Relaxed point defects in NdTiO2N (P212121)

Each is one defect in a periodic cell, named by the atoms that it adds and removes. Nearby atoms may have rearranged, and its site needn't be the most stable one. Unless it was free, the lattice is the bulk crystal's, which may come from another functional.

F in place of one O atom (FN16Nd16O31Ti16, charge +1), loosely relaxed in r2SCAN:
80
Lattice="-5.6265 -7.7337 5.5576 5.6265 -7.7337 5.5576 -5.6265 7.7337 5.5576" pbc="T T T"
N 1.237 -3.557 2.655
N -1.601 -0.363 2.9
O -1.598 -3.5 3.044
Ti 0.107 -3.878 4.129
Nd -3.095 -1.893 4.112
Ti -0.202 -0.055 4.094
Nd -2.581 -5.735 4.243
Nd 3.034 -5.733 4.221
Nd -2.605 1.997 4.232
O 0.167 -1.897 4.651
O -4.033 -7.37 5.304
O 1.608 -7.367 5.324
O -4.043 0.36 5.312
N -4.062 -4.17 5.432
N 1.574 -4.187 5.441
N -4.055 3.555 5.438
N -1.235 -7.427 5.682
N 4.381 -7.433 5.689
N -1.223 0.309 5.679
O -1.214 -4.228 5.811
O -2.701 -1.953 6.486
Ti 2.875 -7.724 6.943
Nd -5.393 -5.85 6.878
Nd 0.234 -5.851 6.902
Ti -2.919 -3.85 6.894
Ti 2.711 -3.846 6.899
Nd -5.383 1.867 6.899
Ti -2.923 3.876 6.91
Nd -0.226 -9.72 7.004
Ti -2.708 -7.719 6.998
Nd -5.835 -2.005 7.017
Nd -0.227 -2.002 6.999
Ti -2.687 0.014 6.972
Nd -5.865 5.709 6.98
O -2.926 -5.814 7.392
O 2.71 -5.827 7.415
O -2.911 1.919 7.408
O -4.421 -8.101 8.117
O 1.212 -8.103 8.079
O -4.398 -0.371 8.096
N 1.226 -11.289 8.215
N -4.375 -3.57 8.222
N 1.255 -3.55 8.22
N -1.581 -8.035 8.462
N -7.181 -0.327 8.485
N -1.56 -0.316 8.458
O -1.605 -11.246 8.578
O -7.212 -3.497 8.586
O -1.601 -3.533 8.6
O -5.747 -5.812 9.251
O -0.105 -5.781 9.266
O -5.736 1.943 9.271
Nd -3.022 -9.648 9.648
Ti 0.098 -11.614 9.691
Nd -2.534 -5.662 9.742
Ti -5.519 -3.9 9.687
Ti 0.13 -3.873 9.686
Nd -8.667 -1.887 9.692
Nd -3.041 -1.881 9.652
Ti -0.126 -7.741 9.789
Ti -5.706 -0.014 9.795
Ti -0.112 -0.018 9.77
O 0.079 -9.654 10.196
O -5.495 -1.924 10.195
O 0.122 -1.92 10.179
F -4.007 -7.33 10.853
N -4.058 -4.217 10.997
N -1.273 -7.392 11.237
O -1.222 -11.969 11.361
O -6.851 -4.228 11.358
O -1.217 -4.23 11.379
O -2.696 -9.663 12.027
O -2.71 -1.956 12.03
O -8.33 -1.946 12.057
Nd -5.447 -5.83 12.485
Ti -2.935 -3.868 12.463
Ti -2.661 -7.73 12.637
O -2.956 -5.829 12.984
O -4.399 -8.1 13.602
O -5.759 -5.787 14.832
